Relaxed structures from a DFT study of interstitial O near the interface of amorphous HfO2 on amorphous InGaZnO4

They can include metastable forms and reference structures, such as a clean host or a free molecule. Learned potentials proposed many of the starting structures, and made any amorphous part.

A periodic cell (Ga20Hf40In20O161Zn20, charge -2), relaxed in HSE06:
261
Lattice="11 0 0 0 11 0 0 0 26.3517" pbc="T T T"
O 7.893 1.047 0.118
O 6.038 8.347 0.106
In 1.719 9.261 0.237
O 4.366 5.678 0.426
O 5.218 0.054 0.492
Ga 0.811 4.36 0.673
O 3.436 8.25 0.681
O 10.265 5.542 0.809
In 9.565 2.123 0.929
Zn 5.247 2.006 1.008
O 0.194 7.902 1.113
O 7.597 9.746 1.541
Zn 6.977 7.469 1.572
O 7.167 5.389 1.692
In 4.866 9.539 1.823
In 9.679 9.55 1.843
O 0.757 10.242 1.842
In 1.861 1.015 1.858
O 1.81 5.398 1.909
O 0.752 2.846 1.956
Zn 7.276 0.569 2.083
O 3.626 2.132 2.143
Ga 8.977 5.478 2.226
In 3.644 6.602 2.157
O 8.787 7.428 2.254
O 6.578 2.37 2.445
Ga 0.667 6.781 2.486
O 9.294 0.779 2.608
O 9.204 3.621 2.652
Zn 2.905 3.775 2.755
O 5.377 7.724 2.755
O 3.221 10.446 2.774
Zn 6.218 4.194 2.96
O 2.002 7.817 3.142
O 4.48 4.881 3.378
O 5.836 10.815 3.414
Ga 1.674 9.627 3.54
O 10.461 5.902 3.587
Zn 4.247 0.948 3.666
In 0.094 3.827 3.763
Zn 8.12 2.449 3.909
O 10.318 9.274 3.889
O 1.237 0.619 4.043
In 10.202 0.359 4.539
O 1.993 4.052 4.457
O 7.73 5.977 4.478
In 9.142 7.603 4.47
In 5.884 7.211 4.703
O 3.793 6.929 4.902
Ga 6.827 10.392 4.867
O 6.73 3.373 5.03
O 7.336 8.675 4.964
O 10.211 2.587 5.136
O 8.161 0.715 5.172
O 3.773 1.734 5.347
In 3.657 4.905 5.346
O 2.167 9.499 5.383
Ga 7.312 4.873 5.923
In 2.062 0.645 6.035
Zn 5.427 2.206 6.101
Ga 3.133 8.108 6.101
O 5.989 0.127 6.34
O 5.775 5.803 6.32
O 9.992 7.5 6.376
O 10.997 10.723 6.398
Zn 0.47 8.793 6.646
O 4.808 8.616 6.775
Ga 10.665 3 6.88
Ga 7.732 0.969 7.061
O 0.202 4.723 7.14
O 1.871 7.44 7.219
O 3.372 4.484 7.285
O 8.472 4.883 7.336
Ga 9.918 6.032 7.424
O 1.028 1.898 7.555
Ga 4.906 10.266 7.579
O 9.239 2.116 7.704
O 6.544 2.271 7.691
Zn 5.767 7.167 7.739
O 3.162 10.857 7.706
Zn 1.821 5.61 7.839
O 8.445 10.486 7.864
In 10.38 0.303 8.31
O 0.736 9.552 8.729
Ga 4.386 4.601 8.852
In 7.976 3.397 8.996
O 7.076 7.573 9.041
Zn 2.115 2.277 9.085
O 4.559 6.489 9.06
O 10.468 6.574 9.134
O 5.72 10.7 9.137
O 6.228 4.541 9.341
Ga 2.448 10.132 9.279
O 3.914 2.89 9.443
Zn 5.53 1.683 9.462
In 7.704 9.45 9.462
O 2.433 5.575 9.717
Ga 0.041 8.233 9.835
O 3.796 9.133 9.997
O 9.92 0.511 10.248
O 2.116 0.61 10.291
O 9.52 3.913 10.31
Ga 3.345 7.293 10.283
O 7.319 1.991 10.416
O 9.473 8.78 10.533
Ga 9.82 5.667 10.634
In 6.362 6.26 10.565
O 1.554 7.898 10.847
O 1.286 2.964 10.861
Ga 1.849 4.695 11.159
Ga 5.081 10.308 11.154
O 6.929 9.94 11.319
Zn 0.474 0.385 11.361
O 4.88 1.21 11.407
O 8.33 6.324 11.403
O 4.558 6.864 11.66
In 8.395 0.595 11.767
In 3.063 2.068 11.795
O 0.275 5.389 11.813
Zn 6.297 2.832 11.854
In 10.472 3.297 12.23
O 3.288 4.178 12.166
O 6.069 4.688 12.245
In 8.722 8.263 12.491
O 10.336 1.361 12.717
Ga 1.273 8.255 12.699
O 1.119 10.058 12.675
Ga 4.432 5.429 12.834
O 4.378 9.748 12.774
O 7.253 1.756 13.153
O 10.608 7.557 13.192
O 8.868 10.149 13.212
Zn 7.593 5.551 13.272
O 7.03 7.459 13.321
O 2.21 6.9 13.524
O 2.425 1.376 13.605
O 9.337 4.461 13.555
Zn 5.551 8.53 13.648
Zn 10.583 10.592 13.79
O 0.954 3.805 13.89
Zn 2.959 10.487 13.927
Hf 0.452 5.798 14.04
O 4.364 5.771 14.603
Hf 6.644 1.478 14.961
O 7.103 4.868 15.046
Hf 1.289 2.164 15.127
O 2.09 9.105 15.069
O 5.15 2.8 15.409
O 9.992 6.003 15.432
O 0.024 0.218 15.519
O 5.114 0.247 15.452
O 4.914 8.628 15.503
Hf 8.936 4.194 15.596
Hf 3.207 7.37 15.608
O 10.386 2.636 15.757
O 1.486 6.104 15.856
O 7.713 10.964 15.91
O 7.894 2.487 16.128
Hf 5.402 4.771 16.088
O 2.427 0.587 16.157
O 2.45 3.167 16.437
Hf 9.389 1.023 16.599
Hf 6.035 9.871 16.75
Hf 4.076 1.574 16.758
Hf 1.209 9.869 16.8
O 4.569 6.415 17.022
O 7.409 8.353 17.045
O 10.618 8.274 17.119
Hf 10.945 6.269 17.185
O 2.429 8.149 17.359
O 9.579 4.679 17.459
O 6.776 5.152 17.604
O 4.693 3.631 17.801
O 10.296 10.652 17.878
O 5.461 0.49 17.977
Hf 6.245 7.045 18.236
Hf 9.014 8.851 18.295
O 9.457 1.986 18.377
O 0.928 4.878 18.386
O 5.141 8.833 18.38
Hf 2.58 3.718 18.456
O 2.133 10.386 18.516
O 3.215 1.817 18.55
O 7.861 10.54 18.73
Hf 10.181 3.734 19.172
Hf 6.075 4.038 19.244
Hf 3.205 8.692 19.181
O 10.368 6.453 19.28
O 7.982 7.399 19.337
O 1.034 2.588 19.471
O 3.012 5.269 19.73
Hf 9.583 0.469 19.817
O 5.659 5.925 19.801
O 1.434 7.956 19.871
Hf 6.291 0.376 19.996
Hf 2.45 0.834 20.048
O 6.921 2.357 20.072
O 8.337 4.575 20.06
O 9.871 9.325 20.099
Hf 1.217 5.991 20.346
O 4.512 1.056 20.611
O 4.721 3.698 20.744
O 0.449 0.325 20.792
Hf 9.097 6.406 20.831
O 4.035 7.735 20.798
O 2.846 9.973 20.813
O 9.61 2.351 20.855
O 0.012 4.452 20.986
O 8.08 0.261 21.177
Hf 0.597 9.203 21.278
Hf 4.409 5.68 21.487
O 6.004 9.845 21.5
O 2.353 2.189 21.648
Hf 7.808 3.425 21.785
O 10.959 7.124 21.822
Hf 0.394 2.472 21.855
O 8.036 7.704 21.967
O 6.478 5.148 22.12
O 2.346 5.931 22.066
Hf 4.285 2.315 22.318
Hf 4.146 9.175 22.336
Hf 7.904 9.667 22.457
O 8.848 5.191 22.653
O 2.002 8.704 22.746
O 10.052 9.562 22.703
O 4.019 0.211 22.932
O 6.336 2.424 22.876
O 4.086 4.269 23.137
O 5.058 7.319 23.096
O 8.863 2.721 23.394
Hf 7.096 6.574 23.437
O 0.513 0.897 23.474
Hf 1.436 6.946 23.478
O 0.48 3.482 23.58
O 8.468 0.034 24.123
O 7.155 8.723 24.119
O 3.335 2.152 24.403
Hf 9.656 4.406 24.402
Hf 10.378 10.467 24.47
O 6.105 0.337 24.61
Hf 7.369 1.952 24.625
O 0.034 6.01 24.639
O 3.985 9.232 24.551
O 2.906 6.333 24.72
Hf 4.117 0.23 24.914
O 5.826 5.742 24.864
Hf 1.212 2.083 24.976
O 8.494 6.287 25.028
O 0.523 8.642 24.961
Hf 3.957 4.303 25.116
Hf 4.559 7.363 25.31
O 8.182 3.617 25.626
O 5.541 3.072 25.772
Hf 7.217 9.989 25.787
O 10.702 3.289 25.92
Hf 10.065 7.262 25.869
O 10.833 0.801 25.996
O 2.213 3.724 26.002
O 9.245 9.229 25.955
O 2.369 0.327 26.116
Zn 6.728 4.746 26.277

A periodic cell (Ga20Hf40In20O161Zn20, charge -1, net moment 1 μB), relaxed in HSE06:
261
Lattice="11 0 0 0 11 0 0 0 26.3517" pbc="T T T"
O 7.926 1.002 0.058
O 6.113 8.373 0.091
In 1.76 9.303 0.256
O 4.42 5.706 0.437
O 5.217 0.07 0.479
Ga 0.921 4.345 0.726
O 3.483 8.27 0.671
O 10.393 5.581 0.822
In 9.531 2.159 0.894
Zn 5.27 2.008 1.021
O 0.235 7.957 1.116
O 7.682 9.764 1.516
Zn 7.018 7.497 1.607
O 7.224 5.419 1.698
In 4.87 9.572 1.828
In 1.913 1.043 1.926
In 9.737 9.57 1.852
O 0.786 10.293 1.853
O 0.883 2.894 2.033
O 1.878 5.425 1.951
Zn 7.31 0.583 2.064
O 3.691 2.146 2.204
Ga 9.047 5.508 2.2
In 3.685 6.608 2.194
O 8.835 7.452 2.283
O 6.676 2.427 2.365
Ga 0.701 6.801 2.485
O 9.3 0.861 2.635
O 9.283 3.663 2.626
O 5.396 7.764 2.772
O 3.235 10.457 2.824
Zn 2.962 3.771 2.888
Zn 6.231 4.219 2.952
O 2.022 7.861 3.13
O 4.515 4.91 3.448
O 5.88 10.862 3.39
O 10.496 5.934 3.603
Ga 1.661 9.646 3.585
Zn 4.261 0.937 3.724
In 0.137 3.868 3.8
Zn 8.184 2.475 3.871
O 10.339 9.318 3.909
O 1.242 0.646 4.088
O 7.679 6.035 4.508
In 9.141 7.627 4.485
In 10.213 0.394 4.59
O 2.023 4.078 4.568
In 5.834 7.253 4.757
O 3.736 6.934 4.933
Ga 6.863 10.421 4.851
O 6.772 3.34 5.016
O 7.327 8.697 4.958
O 8.188 0.719 5.221
O 10.206 2.667 5.175
O 3.764 1.74 5.389
O 2.126 9.517 5.429
In 3.66 4.931 5.498
Ga 7.276 4.878 5.883
In 2.037 0.679 6.098
Zn 5.446 2.198 6.083
Ga 3.06 8.104 6.137
O 5.989 0.12 6.319
O 5.672 5.705 6.304
O 9.96 7.551 6.401
O 10.985 10.793 6.482
O 4.784 8.552 6.765
Zn 0.413 8.851 6.753
Ga 10.616 3.095 6.93
Ga 7.731 0.981 7.104
O 0.106 4.81 7.348
O 8.404 4.923 7.321
O 1.831 7.5 7.327
O 3.303 4.603 7.491
Ga 9.802 6.142 7.521
Ga 4.906 10.221 7.527
O 0.996 1.985 7.583
O 6.474 2.249 7.722
O 9.186 2.193 7.738
O 3.17 10.832 7.733
Zn 5.63 7.036 7.769
Zn 1.74 5.697 8.047
O 8.469 10.582 8.028
In 10.373 0.423 8.429
O 7.217 7.352 8.755
O 0.641 9.63 8.818
In 7.818 3.517 8.905
Ga 4.284 4.637 9.094
O 5.792 10.538 9.069
Zn 1.966 2.42 9.161
O 10.33 6.765 9.225
O 4.505 6.578 9.279
In 7.555 9.266 9.34
Ga 2.382 10.184 9.294
Zn 5.494 1.518 9.507
O 6.121 4.601 9.55
O 3.857 2.844 9.587
O 2.372 5.599 9.986
Ga 10.917 8.41 10.017
O 3.611 9.1 10.089
O 2.017 0.649 10.297
O 10.086 0.965 10.374
O 7.226 2.071 10.361
O 9.216 4.068 10.385
Ga 3.155 7.298 10.522
In 6.276 6.564 10.617
O 9.308 9.068 10.574
Ga 9.662 5.815 10.675
O 1.209 3.045 10.895
O 1.375 8.024 11.074
O 6.438 8.835 11.111
Ga 4.931 9.958 11.202
O 4.863 0.816 11.272
Ga 1.776 4.705 11.494
O 8.227 6.542 11.486
Zn 0.557 0.474 11.625
In 8.442 0.892 11.603
In 3.212 1.986 11.623
Zn 6.586 3.237 11.779
O 0.079 5.44 11.813
O 4.384 6.919 11.917
In 10.318 3.352 12.068
O 3.374 4.046 12.205
O 6.128 4.949 12.34
In 8.552 8.448 12.495
O 0.169 9.924 12.672
Ga 4.41 5.365 12.901
O 10.332 1.517 12.991
Ga 0.972 8.293 12.967
O 4.36 9.674 12.954
O 8.089 10.461 13
O 7.291 2.016 13.068
O 2.252 1.089 13.248
O 1.978 6.663 13.398
O 10.323 7.486 13.415
Zn 7.602 5.75 13.462
O 0.917 3.838 13.566
O 9.309 4.602 13.679
Zn 5.531 8.392 13.667
O 7.199 7.607 13.781
Zn 9.981 10.653 13.982
Hf 0.155 5.712 14.088
Zn 3.037 10.444 14.086
Hf 1.04 2.093 14.575
Hf 7.056 0.908 14.709
O 4.242 5.441 14.736
O 1.806 8.839 14.689
O 7.006 4.744 15.093
Hf 2.967 7.192 15.248
O 5.222 2.131 15.347
O 8.608 10.792 15.441
O 0.295 0.283 15.53
O 4.762 8.109 15.48
O 10.361 2.719 15.602
Hf 8.83 4.139 15.698
O 1.592 5.787 15.745
O 5.826 10.644 15.754
O 7.93 2.214 15.922
Hf 5.287 4.066 15.853
O 10.106 5.761 15.856
O 2.255 2.651 15.975
O 2.933 10.783 16.012
Hf 9.597 1.112 16.565
Hf 1.202 9.737 16.722
Hf 4.439 0.823 16.809
Hf 5.992 8.944 16.949
O 7.591 7.723 17.003
O 2.398 7.934 17.135
O 10.724 8.166 17.122
Hf 0.498 6.262 17.361
O 4.106 4.017 17.488
O 0.183 4.162 17.62
O 6.456 4.296 17.574
O 8.54 4.799 17.681
Hf 2.098 3.394 17.791
O 10.209 10.577 17.829
O 5.916 1.487 18.119
O 5.201 7.484 18.132
Hf 9.025 8.727 18.184
O 4.727 10.091 18.229
O 3.385 1.814 18.325
O 7.424 10.012 18.344
O 9.313 1.935 18.401
Hf 6.85 6.184 18.361
O 1.966 10.259 18.453
O 2.129 5.378 18.604
Hf 3.449 8.521 19.01
O 1.003 2.17 19.11
Hf 5.294 3.255 19.136
Hf 10.088 3.672 19.238
O 10.591 6.051 19.299
O 8.23 7.221 19.395
Hf 9.898 0.424 19.735
Hf 6.362 0.318 19.764
O 5.768 5.332 19.797
O 1.622 7.836 19.767
Hf 2.554 0.766 19.851
O 10.026 9.188 19.948
O 6.86 2.464 20.264
O 8.621 4.635 20.312
Hf 1.411 5.864 20.386
O 4.609 1.203 20.462
O 3.063 9.885 20.627
O 4.223 7.591 20.685
O 8.197 0.067 20.754
O 0.613 0.188 20.805
O 4.171 3.769 20.762
O 9.75 2.21 20.863
O 0.414 4.15 20.852
Hf 9.318 6.437 20.96
Hf 0.773 9.12 21.127
O 6.074 9.864 21.436
O 2.36 1.99 21.53
Hf 4.694 5.676 21.588
Hf 7.708 3.506 21.769
O 0.153 7.038 21.772
Hf 0.471 2.314 21.918
O 8.101 7.726 21.937
O 2.57 5.902 22.015
Hf 4.252 9.162 22.247
Hf 4.231 2.296 22.329
O 6.571 5.161 22.253
Hf 7.978 9.698 22.351
O 2.129 8.66 22.631
O 10.142 9.544 22.591
O 8.973 5.364 22.771
O 4.089 0.173 22.859
O 6.271 2.422 22.91
O 5.166 7.329 23.081
O 4.214 4.252 23.205
O 8.804 2.814 23.362
O 0.627 0.834 23.498
Hf 7.266 6.657 23.536
Hf 1.591 6.933 23.466
O 0.486 3.407 23.598
O 8.533 0.059 23.982
O 7.277 8.734 24.071
O 3.346 2.092 24.341
Hf 9.742 4.376 24.419
Hf 10.425 10.428 24.396
O 4.03 9.211 24.503
O 6.153 0.296 24.592
Hf 7.355 1.967 24.604
O 0.129 6.014 24.577
O 3.008 6.309 24.706
Hf 4.162 0.193 24.871
O 5.939 5.797 24.9
O 0.649 8.627 24.911
Hf 1.26 2.031 25.039
O 8.573 6.299 25.145
Hf 4.039 4.32 25.166
Hf 4.637 7.385 25.332
O 8.287 3.567 25.69
O 5.612 3.069 25.768
Hf 10.194 7.268 25.846
Hf 7.305 9.986 25.763
O 9.325 9.221 25.884
O 10.826 0.78 25.955
O 10.798 3.292 25.978
O 2.3 3.688 26.015
O 2.414 0.35 26.121
Zn 6.842 4.756 26.284

A periodic cell (Ga20Hf40In20O160Zn20), relaxed in r2SCAN:
260
Lattice="11 0 0 0 11 0 0 0 26.3517" pbc="T T T"
O 7.84 1.056 0.084
O 6.025 8.358 0.102
In 1.709 9.282 0.247
O 4.341 5.686 0.435
O 5.184 0.054 0.457
Ga 0.779 4.356 0.716
O 3.427 8.252 0.688
O 10.245 5.547 0.83
Zn 5.236 2 1.016
In 9.505 2.135 0.961
O 0.211 7.91 1.119
O 7.569 9.771 1.54
Zn 6.976 7.508 1.593
O 7.147 5.424 1.704
In 4.841 9.562 1.839
O 0.739 10.265 1.847
In 1.851 1.035 1.91
O 1.798 5.393 1.941
In 9.666 9.579 1.866
O 0.721 2.846 1.978
Zn 7.26 0.588 2.097
O 3.634 2.143 2.159
In 3.639 6.599 2.221
O 8.794 7.465 2.249
Ga 8.954 5.503 2.263
O 6.613 2.399 2.387
Ga 0.668 6.795 2.509
O 9.274 0.777 2.631
O 9.191 3.643 2.675
Zn 2.906 3.776 2.795
O 5.373 7.746 2.772
O 3.2 10.459 2.808
Zn 6.222 4.188 2.964
O 2.003 7.835 3.157
O 4.491 4.861 3.389
O 5.823 10.853 3.402
O 10.452 5.931 3.614
Ga 1.63 9.631 3.575
Zn 4.228 0.961 3.701
In 0.095 3.85 3.794
Zn 8.146 2.451 3.929
O 10.37 9.288 3.915
O 1.236 0.641 4.072
O 2 4.037 4.499
O 7.736 5.991 4.475
In 9.166 7.618 4.502
In 10.211 0.372 4.6
In 5.86 7.231 4.735
Ga 6.847 10.405 4.83
O 3.75 6.865 4.894
O 7.354 8.688 4.95
O 6.739 3.35 5.017
O 8.179 0.717 5.19
O 10.182 2.612 5.161
O 3.77 1.788 5.364
In 3.708 4.825 5.406
O 2.15 9.491 5.413
Ga 7.326 4.859 5.895
In 2.068 0.657 6.072
Zn 5.442 2.188 6.112
Ga 3.101 8.063 6.087
O 6.003 0.128 6.3
O 5.746 5.728 6.3
O 9.997 7.547 6.426
O 0.013 10.768 6.476
O 4.839 8.549 6.689
Zn 0.473 8.841 6.719
Ga 10.668 3.03 6.898
Ga 7.757 0.943 7.084
O 0.189 4.757 7.186
O 8.458 4.899 7.341
O 1.886 7.467 7.304
O 3.348 4.444 7.365
Ga 9.899 6.071 7.466
Ga 4.947 10.204 7.507
O 1.037 1.937 7.58
O 9.256 2.131 7.742
O 6.545 2.244 7.701
Zn 5.778 7.105 7.703
O 3.222 10.832 7.694
Zn 1.82 5.62 7.874
O 8.544 10.526 7.943
In 10.431 0.376 8.459
O 0.758 9.603 8.784
In 7.96 3.418 8.945
Ga 4.343 4.589 8.949
O 7.21 7.41 8.914
O 5.852 10.572 9.023
Zn 2.107 2.348 9.082
O 4.604 6.504 9.068
O 10.476 6.606 9.178
Ga 2.502 10.148 9.277
In 7.678 9.328 9.365
Zn 5.553 1.546 9.458
O 3.936 2.83 9.53
O 6.195 4.48 9.452
O 2.507 5.53 9.754
Ga 0.078 8.263 9.882
O 3.836 9.123 10.012
O 2.153 0.637 10.255
Ga 3.372 7.28 10.293
O 7.321 1.967 10.365
O 9.412 3.955 10.389
O 10.032 0.795 10.452
O 9.508 8.916 10.52
In 6.41 6.264 10.554
Ga 9.824 5.705 10.676
O 1.303 2.988 10.847
O 1.599 7.884 10.873
Ga 1.879 4.695 11.231
Ga 5.053 10.127 11.215
O 4.964 0.982 11.313
O 6.918 9.743 11.294
Zn 0.634 0.434 11.463
O 8.353 6.421 11.455
In 8.254 0.491 11.613
In 3.252 2.068 11.658
O 4.633 6.889 11.659
Zn 6.574 3.021 11.79
O 0.282 5.401 11.815
O 3.396 4.175 12.131
In 10.468 3.237 12.153
O 6.191 4.771 12.328
In 8.758 8.325 12.491
O 1.221 10.048 12.713
Ga 4.481 5.451 12.823
Ga 1.374 8.242 12.758
O 4.383 9.584 12.851
O 10.91 1.45 13.048
O 7.391 1.815 13.081
O 10.665 7.595 13.209
O 8.876 10.268 13.157
Zn 7.678 5.644 13.39
O 2.721 1.369 13.502
O 2.289 6.798 13.485
O 7.183 7.531 13.549
O 9.436 4.487 13.597
Zn 10.613 10.506 13.747
O 1.021 3.818 13.8
Zn 5.628 8.488 13.754
Hf 0.497 5.769 14.029
Zn 3.064 10.455 13.998
O 4.499 5.796 14.593
Hf 1.21 1.984 14.722
Hf 6.737 1.496 14.894
O 2.03 8.927 15.019
O 7.277 4.964 15.188
O 5.212 0.236 15.36
O 5.237 2.804 15.384
O 10.987 0.073 15.521
O 10.158 6.042 15.537
Hf 9.137 4.203 15.618
Hf 3.26 7.303 15.58
O 4.863 8.67 15.567
O 10.416 2.548 15.651
O 1.664 5.91 15.84
O 2.492 0.375 15.923
O 7.75 10.976 15.915
O 7.951 2.534 16.062
O 2.397 2.98 16.105
Hf 5.506 4.761 16.067
Hf 9.4 1.04 16.58
Hf 4.041 1.496 16.556
Hf 1.187 9.787 16.707
Hf 6.04 9.896 16.772
O 4.653 6.417 16.996
O 7.358 8.325 17.024
O 10.624 8.244 17.169
Hf 0.273 6.331 17.257
O 10.213 4.495 17.408
O 2.338 8.004 17.355
O 4.463 3.715 17.711
O 6.729 5.049 17.744
O 5.379 0.509 17.931
O 10.196 10.651 17.902
Hf 2.32 3.572 17.957
Hf 6.216 7.027 18.242
Hf 8.953 8.865 18.23
O 3.132 1.777 18.354
O 9.254 1.986 18.393
O 5.091 8.815 18.407
O 2.094 10.353 18.419
O 1.818 5.418 18.617
O 7.707 10.483 18.728
O 0.881 2.65 19.023
Hf 3.134 8.675 19.144
Hf 10.057 3.708 19.26
Hf 5.714 4.031 19.257
O 10.4 6.119 19.302
O 8.024 7.338 19.273
Hf 9.479 0.459 19.782
O 5.491 5.971 19.828
Hf 2.389 0.865 19.923
O 1.335 7.957 19.869
Hf 6.18 0.404 19.981
O 6.719 2.47 20.108
O 8.338 4.605 20.139
O 9.777 9.274 20.088
O 4.393 1.165 20.546
Hf 1.153 5.989 20.463
O 0.377 0.337 20.707
O 4.269 3.922 20.698
O 2.791 10.019 20.744
Hf 9.043 6.436 20.833
O 3.908 7.722 20.807
O 9.543 2.313 20.874
O 0.161 4.27 20.976
O 7.963 0.301 21.144
Hf 0.526 9.246 21.241
O 2.19 2.197 21.521
O 5.893 9.887 21.473
Hf 4.499 5.833 21.683
Hf 7.71 3.458 21.787
O 10.893 7.07 21.817
O 7.934 7.733 21.924
Hf 0.27 2.37 21.981
O 2.372 5.933 22.046
O 6.439 5.166 22.148
Hf 4.111 2.383 22.306
Hf 4.048 9.236 22.322
Hf 7.834 9.7 22.436
O 8.811 5.247 22.684
O 1.929 8.72 22.701
O 9.991 9.569 22.672
O 6.204 2.46 22.846
O 3.92 0.253 22.891
O 5.036 7.367 23.105
O 4.069 4.308 23.193
O 8.794 2.736 23.377
O 0.5 0.852 23.5
Hf 7.14 6.621 23.505
Hf 1.409 6.971 23.514
O 0.417 3.454 23.634
O 8.426 0.039 24.096
O 7.144 8.72 24.113
O 3.25 2.172 24.347
Hf 9.611 4.408 24.432
O 3.918 9.26 24.533
Hf 10.318 10.437 24.484
O 6.056 0.326 24.557
Hf 7.281 1.976 24.61
O 0.002 6.01 24.635
O 2.874 6.363 24.718
Hf 4.07 0.261 24.893
O 5.811 5.784 24.868
O 0.511 8.617 24.944
Hf 1.159 2.057 25.045
O 8.47 6.305 25.075
Hf 3.918 4.312 25.169
Hf 4.536 7.394 25.342
O 8.11 3.64 25.615
O 5.493 3.055 25.752
Hf 7.182 10.015 25.792
Hf 10.061 7.265 25.909
O 10.763 0.774 26
O 10.647 3.287 25.956
O 2.173 3.71 26.026
O 9.216 9.225 25.953
O 2.338 0.375 26.117
Zn 6.681 4.78 26.305
